Relaxed surfaces of AgAu13Cu8Pd2 (P4mm)

Miller indices refer to the conventional cell with roughly a = 5.8 Å, c = 11.1 Å. A slab's termination, or an adsorbate's site, needn't be the most stable one. Unless it was free, the lattice is the bulk crystal's, which may come from another functional.

A (001) slab (AgAu13Cu8Pd2), relaxed in RPBE with the first 12 atoms held:
24
Lattice="5.8036 0 0 0 5.8036 0 0 0 23.7937" pbc="T T F"
Ag 0 0 5.898
Au 2.902 0 6.05
Au 0 2.902 6.05
Au 2.902 2.902 5.979
Cu 1.457 1.457 7.794
Cu 4.347 1.457 7.794
Cu 1.457 4.347 7.794
Cu 4.347 4.347 7.794
Au 0 0 9.522
Pd 2.902 0 9.573
Pd 0 2.902 9.573
Au 2.902 2.902 9.586
Au 1.446 1.446 11.697
Au 4.357 1.446 11.697
Au 1.446 4.357 11.697
Au 4.357 4.357 11.697
Cu 0 0 13.532
Cu 2.902 0 13.533
Cu 0 2.902 13.533
Cu 2.902 2.902 13.523
Au 1.452 1.452 15.321
Au 4.352 1.452 15.321
Au 1.452 4.352 15.321
Au 4.352 4.352 15.321

A (001) slab with O added as an adsorbate (Ag2Au26Cu16OPd4), relaxed in RPBE with the first 24 atoms held:
49
Lattice="5.8036 5.8036 0 -5.8036 5.8036 0 0 0 23.7937" pbc="T T F"
Au -1.452 1.452 5.973
Au 1.452 1.452 5.973
Au -4.352 4.352 5.973
Au -1.452 4.352 5.973
Au 1.452 4.352 5.973
Au 4.352 4.352 5.973
Au -1.452 7.256 5.973
Au 1.452 7.256 5.973
Cu 0 0 7.761
Cu -2.902 2.902 7.771
Cu 0 2.902 7.761
Cu 2.902 2.902 7.771
Cu -2.902 5.804 7.761
Cu 0 5.804 7.761
Cu 2.902 5.804 7.761
Cu 0 8.705 7.761
Au -1.446 1.446 9.596
Au 1.446 1.446 9.596
Au -4.357 4.357 9.596
Au -1.446 4.357 9.596
Au 1.446 4.357 9.596
Au 4.357 4.357 9.596
Au -1.446 7.25 9.596
Au 1.446 7.25 9.596
Au -2.901 2.902 11.698
Au 2.902 2.903 11.711
Pd -2.901 5.81 11.67
Pd 2.902 5.81 11.665
Pd 0.009 2.909 11.751
Au -5.797 5.799 11.773
Au -0.006 5.798 11.773
Pd -0.008 8.713 11.751
Cu -4.27 4.407 13.496
Cu -1.531 4.406 13.495
Cu 1.523 4.368 13.499
Cu 4.282 4.368 13.497
Cu -4.275 7.237 13.505
Cu -1.526 7.237 13.503
Cu 1.467 7.24 13.461
Cu 4.337 7.24 13.461
Au -0.02 2.928 15.123
Au 0.022 8.732 15.122
Au 2.902 5.861 15.258
Au 2.902 8.677 15.274
Au -2.901 5.71 15.415
Ag 0.024 5.819 15.367
Ag 5.781 5.819 15.364
Au 2.903 3.084 15.485
O -2.871 7.261 16.756

A (001) slab with O added as an adsorbate (Ag2Au26Cu16OPd4), relaxed in RPBE with the first 24 atoms held:
49
Lattice="5.8036 5.8036 0 -5.8036 5.8036 0 0 0 23.7937" pbc="T T F"
Au -1.452 1.452 5.973
Au 1.452 1.452 5.973
Au -4.352 4.352 5.973
Au -1.452 4.352 5.973
Au 1.452 4.352 5.973
Au 4.352 4.352 5.973
Au -1.452 7.256 5.973
Au 1.452 7.256 5.973
Cu 0 0 7.761
Cu -2.902 2.902 7.771
Cu 0 2.902 7.761
Cu 2.902 2.902 7.771
Cu -2.902 5.804 7.761
Cu 0 5.804 7.761
Cu 2.902 5.804 7.761
Cu 0 8.705 7.761
Au -1.446 1.446 9.596
Au 1.446 1.446 9.596
Au -4.357 4.357 9.596
Au -1.446 4.357 9.596
Au 1.446 4.357 9.596
Au 4.357 4.357 9.596
Au -1.446 7.25 9.596
Au 1.446 7.25 9.596
Au -2.89 2.89 11.722
Pd 0.001 2.905 11.711
Pd -2.888 5.814 11.707
Pd 2.898 5.803 11.711
Au -2.898 8.702 11.725
Pd -0.01 8.692 11.707
Au -0.011 0.011 11.752
Au -0.004 5.808 11.759
Cu -4.344 4.344 13.422
Cu -1.447 1.447 13.526
Cu -1.467 4.36 13.494
Cu 1.445 4.359 13.471
Cu -4.348 7.236 13.476
Cu 1.443 7.271 13.494
Cu -1.432 10.152 13.476
Cu -1.446 7.249 13.551
Au 0.035 2.913 15.215
Au -2.909 5.82 15.246
Au 2.891 5.769 15.215
Au -0.016 8.712 15.246
Au -2.817 2.817 15.344
Au 2.888 2.916 15.276
Ag 0.006 5.798 15.399
Ag -0.039 0.039 15.459
O -4.261 4.261 16.327

A (001) slab with O added as an adsorbate (Ag2Au26Cu16OPd4), relaxed in RPBE with the first 24 atoms held:
49
Lattice="5.8036 5.8036 0 -5.8036 5.8036 0 0 0 23.7937" pbc="T T F"
Au -1.452 1.452 5.973
Au 1.452 1.452 5.973
Au -4.352 4.352 5.973
Au -1.452 4.352 5.973
Au 1.452 4.352 5.973
Au 4.352 4.352 5.973
Au -1.452 7.256 5.973
Au 1.452 7.256 5.973
Cu 0 0 7.761
Cu -2.902 2.902 7.771
Cu 0 2.902 7.761
Cu 2.902 2.902 7.771
Cu -2.902 5.804 7.761
Cu 0 5.804 7.761
Cu 2.902 5.804 7.761
Cu 0 8.705 7.761
Au -1.446 1.446 9.596
Au 1.446 1.446 9.596
Au -4.357 4.357 9.596
Au -1.446 4.357 9.596
Au 1.446 4.357 9.596
Au 4.357 4.357 9.596
Au -1.446 7.25 9.596
Au 1.446 7.25 9.596
Au 0.001 0 11.738
Au -2.901 2.904 11.74
Pd -0.01 2.898 11.741
Pd -2.906 5.804 11.681
Au -0.005 5.804 11.727
Pd 2.895 5.804 11.671
Au -2.901 8.703 11.74
Pd -0.01 8.709 11.741
Cu -4.337 4.407 13.499
Cu -1.499 4.439 13.512
Cu 1.446 4.384 13.47
Cu 4.348 4.415 13.493
Cu -4.337 7.2 13.499
Cu -1.499 7.168 13.512
Cu 1.446 7.223 13.47
Cu 4.348 7.192 13.493
Au -0.017 2.918 15.148
Au -0.017 8.689 15.148
Au 2.899 2.955 15.243
Au 2.899 8.653 15.243
Au 2.853 5.804 15.268
Au -2.888 5.804 15.391
Ag -0.006 5.804 15.419
Ag 5.653 5.804 15.579
O -4.274 5.804 16.854

A (001) slab with O2H added as an adsorbate (Ag2Au26Cu16HO2Pd4), relaxed in RPBE with the first 24 atoms held:
51
Lattice="5.8036 5.8036 0 -5.8036 5.8036 0 0 0 23.7937" pbc="T T F"
Au -1.452 1.452 5.973
Au 1.452 1.452 5.973
Au -4.352 4.352 5.973
Au -1.452 4.352 5.973
Au 1.452 4.352 5.973
Au 4.352 4.352 5.973
Au -1.452 7.256 5.973
Au 1.452 7.256 5.973
Cu 0 0 7.761
Cu -2.902 2.902 7.771
Cu 0 2.902 7.761
Cu 2.902 2.902 7.771
Cu -2.902 5.804 7.761
Cu 0 5.804 7.761
Cu 2.902 5.804 7.761
Cu 0 8.705 7.761
Au -1.446 1.446 9.596
Au 1.446 1.446 9.596
Au -4.357 4.357 9.596
Au -1.446 4.357 9.596
Au 1.446 4.357 9.596
Au 4.357 4.357 9.596
Au -1.446 7.25 9.596
Au 1.446 7.25 9.596
Au 0 0.007 11.738
Au -2.903 2.908 11.738
Pd -0.001 2.892 11.675
Au 2.901 2.906 11.739
Pd -2.901 5.797 11.74
Au 0 5.797 11.737
Pd 2.899 5.795 11.736
Pd 0 8.705 11.674
Cu -1.4 1.468 13.501
Cu 1.393 1.472 13.505
Cu -1.37 4.298 13.504
Cu 1.371 4.295 13.508
Cu -1.418 7.264 13.469
Cu 1.422 7.261 13.469
Cu -1.393 10.166 13.493
Cu 1.391 10.168 13.495
Au -2.876 5.796 15.144
Au 2.879 5.793 15.149
Au -2.865 8.709 15.25
Au 2.868 8.708 15.243
Au 0.002 8.678 15.258
Au 0.006 2.937 15.375
Ag 0.002 5.821 15.415
Ag 0.004 11.519 15.513
O -0.22 1.536 17.173
O 0.923 1.51 18.097
H 0.612 2.15 18.765

A (001) slab with O2H added as an adsorbate (Ag2Au26Cu16HO2Pd4), relaxed in RPBE with the first 24 atoms held:
51
Lattice="5.8036 5.8036 0 -5.8036 5.8036 0 0 0 23.7937" pbc="T T F"
Au -1.452 1.452 5.973
Au 1.452 1.452 5.973
Au -4.352 4.352 5.973
Au -1.452 4.352 5.973
Au 1.452 4.352 5.973
Au 4.352 4.352 5.973
Au -1.452 7.256 5.973
Au 1.452 7.256 5.973
Cu 0 0 7.761
Cu -2.902 2.902 7.771
Cu 0 2.902 7.761
Cu 2.902 2.902 7.771
Cu -2.902 5.804 7.761
Cu 0 5.804 7.761
Cu 2.902 5.804 7.761
Cu 0 8.705 7.761
Au -1.446 1.446 9.596
Au 1.446 1.446 9.596
Au -4.357 4.357 9.596
Au -1.446 4.357 9.596
Au 1.446 4.357 9.596
Au 4.357 4.357 9.596
Au -1.446 7.25 9.596
Au 1.446 7.25 9.596
Pd -0.002 2.902 11.671
Pd -2.91 5.804 11.736
Pd 2.897 5.803 11.742
Au -2.897 8.705 11.708
Pd -0.01 8.705 11.675
Au 2.898 8.706 11.706
Au -5.799 5.801 11.771
Au 0.008 5.806 11.771
Cu -1.433 1.473 13.467
Cu 1.447 1.508 13.491
Cu -1.436 4.336 13.464
Cu 1.451 4.295 13.494
Cu -1.433 7.314 13.505
Cu 1.402 7.324 13.495
Cu -1.43 10.09 13.511
Cu 1.398 10.091 13.498
Au -2.914 5.786 15.144
Au 2.891 5.827 15.144
Au -2.864 2.907 15.295
Au -0.04 2.906 15.262
Ag 0 0.026 15.369
Au 2.791 2.907 15.384
Ag -0.002 5.785 15.362
Au 0.081 8.71 15.358
O -1.414 8.495 17.109
O -1.318 9.638 18.033
H -1.979 9.368 18.7

A (001) slab with O2H added as an adsorbate (Ag2Au26Cu16HO2Pd4), relaxed in RPBE with the first 24 atoms held:
51
Lattice="5.8036 5.8036 0 -5.8036 5.8036 0 0 0 23.7937" pbc="T T F"
Ag 0 0 5.898
Ag 0 5.804 5.898
Au -2.902 2.902 5.979
Au 0 2.902 6.05
Au 2.902 2.902 5.979
Au -2.902 5.804 6.05
Au 2.902 5.804 6.05
Au 0 8.705 6.05
Cu -1.457 1.457 7.794
Cu 1.457 1.457 7.794
Cu -4.347 4.347 7.794
Cu -1.457 4.347 7.794
Cu 1.457 4.347 7.794
Cu 4.347 4.347 7.794
Cu -1.457 7.26 7.794
Cu 1.457 7.26 7.794
Au 0 0 9.522
Au 0 5.804 9.522
Au -2.902 2.902 9.586
Pd 0 2.902 9.573
Au 2.902 2.902 9.586
Pd -2.902 5.804 9.573
Pd 2.902 5.804 9.573
Pd 0 8.705 9.573
Au -1.448 4.359 11.672
Au 1.448 4.359 11.671
Au -4.35 7.253 11.71
Au -1.452 7.254 11.707
Au 1.452 7.253 11.709
Au 4.349 7.253 11.71
Au -1.439 10.163 11.67
Au 1.438 10.163 11.67
Cu 0.001 2.914 13.495
Cu -2.944 2.967 13.525
Cu 2.939 2.965 13.525
Cu -2.934 5.746 13.526
Cu 2.931 5.746 13.529
Cu 0 5.794 13.494
Cu 0 8.767 13.549
Cu -0.001 11.553 13.547
Au -1.459 1.478 15.253
Au 1.456 1.478 15.254
Au -1.415 4.352 15.312
Au 1.413 4.353 15.319
Au -1.458 7.229 15.256
Au 1.455 7.231 15.258
Au -4.264 4.358 15.426
Au 4.258 4.352 15.416
O 0.01 10.364 17.154
O -0.028 9.224 18.081
H 0.591 9.548 18.765

A (001) slab with O2H added as an adsorbate (Ag2Au26Cu16HO2Pd4), relaxed in RPBE with the first 24 atoms held:
51
Lattice="5.8036 5.8036 0 -5.8036 5.8036 0 0 0 23.7937" pbc="T T F"
Ag 0 0 5.898
Ag 0 5.804 5.898
Au -2.902 2.902 5.979
Au 0 2.902 6.05
Au 2.902 2.902 5.979
Au -2.902 5.804 6.05
Au 2.902 5.804 6.05
Au 0 8.705 6.05
Cu -1.457 1.457 7.794
Cu 1.457 1.457 7.794
Cu -4.347 4.347 7.794
Cu -1.457 4.347 7.794
Cu 1.457 4.347 7.794
Cu 4.347 4.347 7.794
Cu -1.457 7.26 7.794
Cu 1.457 7.26 7.794
Au 0 0 9.522
Au 0 5.804 9.522
Au -2.902 2.902 9.586
Pd 0 2.902 9.573
Au 2.902 2.902 9.586
Pd -2.902 5.804 9.573
Pd 2.902 5.804 9.573
Pd 0 8.705 9.573
Au -1.445 1.446 11.672
Au -1.439 4.354 11.707
Au 1.443 4.354 11.713
Au -4.347 7.249 11.672
Au -1.455 7.25 11.671
Au 1.445 7.249 11.672
Au -1.443 10.157 11.711
Au 1.44 10.157 11.708
Cu 0.034 0.058 13.527
Cu 0.035 2.842 13.532
Cu 2.902 5.815 13.497
Cu -2.899 5.854 13.546
Cu -0.035 5.862 13.531
Cu -2.901 8.638 13.549
Cu -0.033 8.646 13.532
Cu 2.902 8.698 13.488
Au -1.444 4.33 15.259
Au 1.447 4.376 15.259
Au 4.358 4.378 15.257
Au 1.488 7.255 15.318
Au 4.316 7.256 15.313
Au 1.446 10.133 15.256
Au 1.359 1.455 15.424
Au -1.354 7.265 15.422
O -2.914 7.023 17.148
O -2.887 8.145 18.097
H -3.464 7.78 18.797
